Relaxed structures from a DFT study of MeNH2 adsorbed on amorphous Al2O3 with 7.2 OH per nm²

They can include metastable forms and reference structures, such as a clean host or a free molecule. Learned potentials proposed many of the starting structures, and made any amorphous part.

A slab (Al36CH19NO61), relaxed in r2SCAN+rVV10 with the first 52 atoms held:
118
Lattice="10.3634 0 0 -0.0736 10.699 0 0 0 29" pbc="T T F"
H 0.559 4.656 5
H 9.607 0.713 5.199
H 5.632 10.403 5.731
O 0.467 5.129 5.829
O 9.748 10.666 5.761
H 9.216 6.821 6.071
O 5.081 10.394 6.52
H 5.85 3.325 6.611
H 1.074 0.032 6.696
O 8.667 6.339 6.703
O 9.895 2.857 6.856
O 7.309 9.059 6.923
O 7.394 1.112 7.008
O 5.21 2.731 7.013
O 2.407 3.369 7.13
Al 9.449 4.684 7.081
Al 1.776 5.05 7.104
O 2.843 6.349 7.106
Al 8.641 10.293 7.097
O 1.708 0.529 7.281
Al 1.059 2.227 7.485
Al 5.694 1.061 7.626
O 7.882 4.029 7.639
O 9.609 8.793 7.656
Al 8.473 2.212 7.85
Al 5.698 9.097 7.78
Al 8.071 7.673 7.858
O 3.776 9.044 8.201
Al 3.864 3.176 8.336
O 0.419 4.942 8.326
O 9.387 0.712 8.424
Al 3.141 7.388 8.432
O 4.031 1.361 8.509
O 6.329 7.542 8.528
Al 2.936 10.63 8.5
O 5.972 10.427 8.972
Al 6.879 4.149 9.114
O 0.801 2.328 9.245
O 5.134 4.168 9.174
Al 10.305 8.272 9.16
O 1.593 7.613 9.329
O 9.011 7.104 9.36
O 7.605 2.534 9.503
O 2.728 4.054 9.619
Al 0.226 0.58 9.739
O 4.096 6.629 9.674
Al 0.954 4.024 9.782
O 1.936 10.629 9.955
O 7.274 5.504 10.122
Al 5.875 6.843 10.183
O 9.971 9.604 10.252
Al 4.009 4.947 10.604
Al 5.897 10.122 10.643
Al 8.885 5.939 10.72
O 10.043 4.542 10.953
Al 8.029 1.821 11.086
Al 1.995 7.266 11.078
O 9.753 1.326 11.213
O 6.376 8.446 11.198
O 4.395 10.534 11.501
O 6.89 0.567 11.58
O 2.478 5.646 11.564
O 5.236 5.971 11.613
O 0.271 7.425 11.657
Al 2.559 10.394 11.684
O 4.527 3.555 11.753
Al 10.099 9.126 11.898
O 2.75 8.53 12.055
O 7.683 3.127 12.2
O 2.312 1.429 12.325
O 8.602 5.941 12.538
O 0.89 10.223 12.529
Al 0.411 1.204 12.708
Al 3.506 2.589 12.826
Al 6.033 3.337 12.764
Al 9.595 4.36 12.818
Al 7.068 8.474 12.879
Al 5.356 0.231 13.038
O 8.815 8.647 12.966
Al 2.263 5.343 13.303
Al 5.148 6.125 13.314
O 0.274 2.909 13.366
Al 9.964 7.012 13.426
O 5.086 1.909 13.494
O 0.543 5.484 13.523
H 1.215 3.258 13.655
O 2.624 3.728 13.798
O 6.479 7.146 13.85
O 6.62 9.975 13.785
O 9.425 0.899 13.93
O 6.02 4.689 13.899
O 3.503 6.548 13.871
Al 2.868 8.318 13.921
O 3.893 9.979 13.91
O 1.012 8.027 14.146
O 8.652 4.135 14.401
Al 7.601 5.636 14.365
Al 8.059 10.628 14.622
Al 9.19 2.499 14.859
O 8.957 6.813 14.947
H 3.902 10.069 14.877
H 0.833 8.342 15.039
O 7.626 1.536 15.348
H 8.698 7.678 15.326
O 3.056 8.572 15.69
O 8.485 9.439 15.827
H 6.969 1.729 16.014
O 10.075 2.47 16.34
N 7.005 5.528 16.306
H 2.9 7.829 16.271
H 6.408 4.71 16.381
H 5.388 6.882 16.355
H 0.462 3.052 16.451
H 9.071 9.737 16.526
H 7.855 5.326 16.826
H 6.945 7.584 16.766
C 6.318 6.702 16.893
H 6.103 6.556 17.952

A slab (Al36CH19NO61), relaxed in r2SCAN+rVV10 with the first 52 atoms held:
118
Lattice="10.3634 0 0 -0.0736 10.699 0 0 0 29" pbc="T T F"
H 0.559 4.656 5
H 9.607 0.713 5.199
H 5.632 10.403 5.731
O 0.467 5.129 5.829
O 9.748 10.666 5.761
H 9.216 6.821 6.071
O 5.081 10.394 6.52
H 5.85 3.325 6.611
H 1.074 0.032 6.696
O 8.667 6.339 6.703
O 9.895 2.857 6.856
O 7.309 9.059 6.923
O 7.394 1.112 7.008
O 5.21 2.731 7.013
O 2.407 3.369 7.13
Al 9.449 4.684 7.081
Al 1.776 5.05 7.104
O 2.843 6.349 7.106
Al 8.641 10.293 7.097
O 1.708 0.529 7.281
Al 1.059 2.227 7.485
Al 5.694 1.061 7.626
O 7.882 4.029 7.639
O 9.609 8.793 7.656
Al 8.473 2.212 7.85
Al 5.698 9.097 7.78
Al 8.071 7.673 7.858
O 3.776 9.044 8.201
Al 3.864 3.176 8.336
O 0.419 4.942 8.326
O 9.387 0.712 8.424
Al 3.141 7.388 8.432
O 4.031 1.361 8.509
O 6.329 7.542 8.528
Al 2.936 10.63 8.5
O 5.972 10.427 8.972
Al 6.879 4.149 9.114
O 0.801 2.328 9.245
O 5.134 4.168 9.174
Al 10.305 8.272 9.16
O 1.593 7.613 9.329
O 9.011 7.104 9.36
O 7.605 2.534 9.503
O 2.728 4.054 9.619
Al 0.226 0.58 9.739
O 4.096 6.629 9.674
Al 0.954 4.024 9.782
O 1.936 10.629 9.955
O 7.274 5.504 10.122
Al 5.875 6.843 10.183
O 9.971 9.604 10.252
Al 4.009 4.947 10.604
Al 5.898 10.122 10.643
Al 8.886 5.941 10.72
O 10.042 4.542 10.951
Al 8.033 1.821 11.085
Al 1.994 7.264 11.077
O 9.754 1.323 11.219
O 6.372 8.445 11.199
O 4.394 10.539 11.496
O 6.888 0.572 11.576
O 2.479 5.645 11.565
O 5.238 5.966 11.614
O 0.27 7.423 11.653
Al 2.559 10.393 11.684
O 4.527 3.549 11.752
Al 10.098 9.124 11.897
O 2.753 8.528 12.051
O 7.689 3.13 12.199
O 2.317 1.427 12.336
O 8.599 5.941 12.536
O 0.893 10.219 12.525
Al 0.414 1.197 12.717
Al 3.508 2.59 12.836
Al 6.037 3.348 12.751
Al 9.586 4.36 12.815
Al 7.065 8.472 12.881
Al 5.352 0.232 13.033
O 8.812 8.644 12.959
Al 2.259 5.343 13.305
Al 5.147 6.127 13.316
O 0.266 2.908 13.361
Al 9.961 7.01 13.423
O 5.102 1.915 13.507
O 0.538 5.481 13.52
H 1.2 3.257 13.655
O 2.628 3.731 13.804
O 6.616 9.979 13.776
O 6.021 4.688 13.902
O 3.501 6.549 13.871
O 6.472 7.15 13.86
Al 2.865 8.32 13.917
O 3.889 9.988 13.903
O 9.443 0.885 13.95
O 1.009 8.025 14.139
O 8.647 4.135 14.402
Al 7.603 5.633 14.383
Al 8.049 10.633 14.623
Al 9.18 2.495 14.854
O 8.954 6.819 14.941
H 3.899 10.064 14.872
H 0.838 8.334 15.036
O 7.609 1.544 15.341
H 8.694 7.686 15.32
H 6.73 1.868 15.538
O 3.043 8.585 15.682
O 8.462 9.425 15.813
O 10.072 2.461 16.33
H 6.079 5.088 16.337
N 6.932 5.639 16.306
H 2.965 7.829 16.264
H 0.469 3.03 16.436
H 6.656 6.597 16.508
H 8.993 9.719 16.555
H 8.15 4.13 17.142
C 7.881 5.165 17.341
H 8.789 5.76 17.268
H 7.46 5.251 18.343

A slab (Al36CH19NO61), relaxed in r2SCAN+rVV10 with the first 52 atoms held:
118
Lattice="10.3634 0 0 -0.0736 10.699 0 0 0 29" pbc="T T F"
H 0.559 4.656 5
H 9.607 0.713 5.199
H 5.632 10.403 5.731
O 0.467 5.129 5.829
O 9.748 10.666 5.761
H 9.216 6.821 6.071
O 5.081 10.394 6.52
H 5.85 3.325 6.611
H 1.074 0.032 6.696
O 8.667 6.339 6.703
O 9.895 2.857 6.856
O 7.309 9.059 6.923
O 7.394 1.112 7.008
O 5.21 2.731 7.013
O 2.407 3.369 7.13
Al 9.449 4.684 7.081
Al 1.776 5.05 7.104
O 2.843 6.349 7.106
Al 8.641 10.293 7.097
O 1.708 0.529 7.281
Al 1.059 2.227 7.485
Al 5.694 1.061 7.626
O 7.882 4.029 7.639
O 9.609 8.793 7.656
Al 8.473 2.212 7.85
Al 5.698 9.097 7.78
Al 8.071 7.673 7.858
O 3.776 9.044 8.201
Al 3.864 3.176 8.336
O 0.419 4.942 8.326
O 9.387 0.712 8.424
Al 3.141 7.388 8.432
O 4.031 1.361 8.509
O 6.329 7.542 8.528
Al 2.936 10.63 8.5
O 5.972 10.427 8.972
Al 6.879 4.149 9.114
O 0.801 2.328 9.245
O 5.134 4.168 9.174
Al 10.305 8.272 9.16
O 1.593 7.613 9.329
O 9.011 7.104 9.36
O 7.605 2.534 9.503
O 2.728 4.054 9.619
Al 0.226 0.58 9.739
O 4.096 6.629 9.674
Al 0.954 4.024 9.782
O 1.936 10.629 9.955
O 7.274 5.504 10.122
Al 5.875 6.843 10.183
O 9.971 9.604 10.252
Al 4.009 4.947 10.604
Al 5.899 10.123 10.643
Al 8.886 5.94 10.72
O 10.042 4.542 10.951
Al 8.034 1.821 11.084
Al 1.994 7.264 11.078
O 9.755 1.323 11.219
O 6.372 8.445 11.198
O 4.395 10.54 11.496
O 6.888 0.573 11.575
O 2.479 5.645 11.566
O 5.237 5.967 11.614
O 4.528 3.547 11.75
O 0.27 7.423 11.654
Al 2.56 10.394 11.684
Al 10.099 9.124 11.897
O 2.753 8.529 12.051
O 7.691 3.13 12.198
O 2.319 1.428 12.337
O 8.599 5.941 12.537
O 0.894 10.22 12.525
Al 0.415 1.199 12.718
Al 6.038 3.35 12.746
Al 3.509 2.591 12.837
Al 9.589 4.359 12.816
Al 7.065 8.471 12.88
Al 5.353 0.233 13.032
O 8.811 8.645 12.959
Al 2.26 5.344 13.306
Al 5.145 6.128 13.316
O 0.269 2.91 13.36
Al 9.96 7.01 13.424
O 5.106 1.917 13.508
O 0.539 5.482 13.522
H 1.199 3.258 13.658
O 2.635 3.734 13.806
O 6.615 9.976 13.773
O 6.024 4.692 13.896
O 3.5 6.552 13.871
O 6.471 7.15 13.86
Al 2.864 8.322 13.918
O 3.887 9.991 13.902
O 9.446 0.887 13.952
O 1.007 8.027 14.14
O 8.647 4.135 14.401
Al 7.597 5.628 14.377
Al 8.05 10.63 14.616
Al 9.168 2.494 14.859
O 8.951 6.82 14.942
H 3.893 10.073 14.871
H 0.827 8.354 15.029
O 7.596 1.537 15.331
H 8.69 7.692 15.312
H 6.707 1.867 15.469
O 3.047 8.589 15.681
O 8.472 9.426 15.805
O 10.043 2.458 16.343
H 5.631 4.043 16.319
N 6.991 5.639 16.327
H 2.933 7.841 16.267
H 6.315 6.395 16.424
H 0.415 3.053 16.478
H 8.992 9.726 16.554
H 7.816 5.939 16.838
H 7.253 3.656 16.941
C 6.458 4.4 16.931
H 6.115 4.563 17.953

A slab (Al36CH19NO61), relaxed in r2SCAN+rVV10 with the first 52 atoms held:
118
Lattice="10.3634 0 0 -0.0736 10.699 0 0 0 29" pbc="T T F"
H 0.559 4.656 5
H 9.607 0.713 5.199
H 5.632 10.403 5.731
O 0.467 5.129 5.829
O 9.748 10.666 5.761
H 9.216 6.821 6.071
O 5.081 10.394 6.52
H 5.85 3.325 6.611
H 1.074 0.032 6.696
O 8.667 6.339 6.703
O 9.895 2.857 6.856
O 7.309 9.059 6.923
O 7.394 1.112 7.008
O 5.21 2.731 7.013
O 2.407 3.369 7.13
Al 9.449 4.684 7.081
Al 1.776 5.05 7.104
O 2.843 6.349 7.106
Al 8.641 10.293 7.097
O 1.708 0.529 7.281
Al 1.059 2.227 7.485
Al 5.694 1.061 7.626
O 7.882 4.029 7.639
O 9.609 8.793 7.656
Al 8.473 2.212 7.85
Al 5.698 9.097 7.78
Al 8.071 7.673 7.858
O 3.776 9.044 8.201
Al 3.864 3.176 8.336
O 0.419 4.942 8.326
O 9.387 0.712 8.424
Al 3.141 7.388 8.432
O 4.031 1.361 8.509
O 6.329 7.542 8.528
Al 2.936 10.63 8.5
O 5.972 10.427 8.972
Al 6.879 4.149 9.114
O 0.801 2.328 9.245
O 5.134 4.168 9.174
Al 10.305 8.272 9.16
O 1.593 7.613 9.329
O 9.011 7.104 9.36
O 7.605 2.534 9.503
O 2.728 4.054 9.619
Al 0.226 0.58 9.739
O 4.096 6.629 9.674
Al 0.954 4.024 9.782
O 1.936 10.629 9.955
O 7.274 5.504 10.122
Al 5.875 6.843 10.183
O 9.971 9.604 10.252
Al 4.009 4.947 10.604
Al 5.899 10.123 10.643
Al 8.886 5.941 10.72
O 10.042 4.542 10.951
Al 8.034 1.821 11.084
Al 1.994 7.264 11.078
O 9.755 1.323 11.219
O 6.372 8.445 11.197
O 4.395 10.54 11.496
O 6.889 0.573 11.575
O 2.479 5.645 11.566
O 5.237 5.967 11.614
O 0.27 7.423 11.653
Al 2.56 10.394 11.684
O 4.528 3.547 11.75
Al 10.099 9.125 11.897
O 2.752 8.529 12.052
O 7.691 3.13 12.198
O 2.319 1.428 12.338
O 8.598 5.941 12.536
O 0.894 10.22 12.525
Al 0.415 1.199 12.718
Al 6.038 3.349 12.747
Al 3.509 2.591 12.837
Al 9.588 4.359 12.816
Al 7.064 8.47 12.879
Al 5.352 0.232 13.033
O 8.811 8.645 12.959
Al 2.26 5.343 13.306
Al 5.145 6.128 13.315
O 0.268 2.91 13.36
Al 9.96 7.01 13.424
O 5.105 1.916 13.508
O 0.538 5.481 13.522
H 1.198 3.258 13.658
O 2.634 3.734 13.806
O 6.614 9.976 13.772
O 6.023 4.691 13.896
O 3.499 6.551 13.871
O 6.471 7.15 13.86
Al 2.863 8.321 13.918
O 3.887 9.99 13.903
O 9.446 0.886 13.952
O 1.006 8.027 14.14
O 8.646 4.135 14.402
Al 7.596 5.628 14.377
Al 8.051 10.629 14.614
Al 9.168 2.494 14.859
O 8.95 6.82 14.942
H 3.893 10.072 14.872
H 0.824 8.359 15.026
O 7.596 1.535 15.329
H 8.69 7.691 15.312
H 6.707 1.861 15.479
O 3.046 8.588 15.682
O 8.473 9.425 15.805
O 10.045 2.458 16.342
H 5.632 4.042 16.312
N 6.984 5.644 16.326
H 2.922 7.843 16.268
H 6.306 6.398 16.416
H 0.41 3.063 16.477
H 8.994 9.726 16.552
H 7.805 5.949 16.842
H 7.249 3.662 16.947
C 6.452 4.404 16.929
H 6.099 4.568 17.948

A slab (Al36CH19NO61), relaxed in r2SCAN+rVV10 with the first 52 atoms held:
118
Lattice="10.3634 0 0 -0.0736 10.699 0 0 0 29" pbc="T T F"
H 0.559 4.656 5
H 9.607 0.713 5.199
H 5.632 10.403 5.731
O 0.467 5.129 5.829
O 9.748 10.666 5.761
H 9.216 6.821 6.071
O 5.081 10.394 6.52
H 5.85 3.325 6.611
H 1.074 0.032 6.696
O 8.667 6.339 6.703
O 9.895 2.857 6.856
O 7.309 9.059 6.923
O 7.394 1.112 7.008
O 5.21 2.731 7.013
O 2.407 3.369 7.13
Al 9.449 4.684 7.081
Al 1.776 5.05 7.104
O 2.843 6.349 7.106
Al 8.641 10.293 7.097
O 1.708 0.529 7.281
Al 1.059 2.227 7.485
Al 5.694 1.061 7.626
O 7.882 4.029 7.639
O 9.609 8.793 7.656
Al 8.473 2.212 7.85
Al 5.698 9.097 7.78
Al 8.071 7.673 7.858
O 3.776 9.044 8.201
Al 3.864 3.176 8.336
O 0.419 4.942 8.326
O 9.387 0.712 8.424
Al 3.141 7.388 8.432
O 4.031 1.361 8.509
O 6.329 7.542 8.528
Al 2.936 10.63 8.5
O 5.972 10.427 8.972
Al 6.879 4.149 9.114
O 0.801 2.328 9.245
O 5.134 4.168 9.174
Al 10.305 8.272 9.16
O 1.593 7.613 9.329
O 9.011 7.104 9.36
O 7.605 2.534 9.503
O 2.728 4.054 9.619
Al 0.226 0.58 9.739
O 4.096 6.629 9.674
Al 0.954 4.024 9.782
O 1.936 10.629 9.955
O 7.274 5.504 10.122
Al 5.875 6.843 10.183
O 9.971 9.604 10.252
Al 4.009 4.947 10.604
Al 8.886 5.936 10.695
Al 5.947 10.137 10.658
O 10.055 4.557 10.96
Al 8.062 1.801 11.063
Al 1.968 7.265 11.085
O 9.798 1.369 11.196
O 6.345 8.416 11.175
O 7.148 0.409 11.493
O 4.437 10.544 11.521
O 2.455 5.642 11.569
O 5.229 5.951 11.619
O 0.242 7.448 11.696
Al 2.565 10.375 11.735
O 4.508 3.554 11.767
Al 10.046 9.154 11.902
O 2.741 8.501 12.065
O 7.615 3.071 12.19
O 2.284 1.451 12.29
O 8.606 5.934 12.511
O 0.869 10.217 12.533
Al 0.416 1.207 12.684
Al 3.461 2.603 12.812
Al 5.998 3.3 12.775
Al 9.681 4.378 12.809
Al 7.004 8.507 12.843
O 8.756 8.681 12.988
Al 5.087 0.157 13.188
O 0.284 2.915 13.34
Al 2.258 5.36 13.314
Al 5.11 6.123 13.32
O 5.023 1.89 13.518
Al 9.945 7.052 13.466
O 0.54 5.523 13.551
H 1.215 3.248 13.678
O 2.612 3.741 13.812
O 6.471 7.132 13.794
O 6.455 9.972 13.762
O 3.477 10.145 13.836
O 9.401 0.89 13.89
O 6.036 4.691 13.913
O 3.48 6.563 13.883
Al 2.806 8.357 13.956
Al 7.626 5.625 14.079
O 0.953 8.06 14.213
O 8.65 4.136 14.344
Al 7.98 10.628 14.52
H 3.05 0.018 14.634
Al 9.145 2.479 14.786
O 8.831 6.747 14.939
H 0.813 8.271 15.143
O 7.57 1.545 15.267
H 8.526 7.599 15.319
H 6.729 1.867 15.592
O 3.049 8.511 15.722
O 8.408 9.423 15.708
N 2.427 0.621 15.804
H 1.521 1.099 15.779
H 3.536 2.394 15.994
O 10.216 2.374 16.154
H 3.143 7.685 16.196
H 2.237 10.433 16.293
C 3.396 1.455 16.53
H 4.35 0.925 16.575
H 0.112 3.188 16.585
H 8.561 9.705 16.61
H 3.076 1.676 17.551
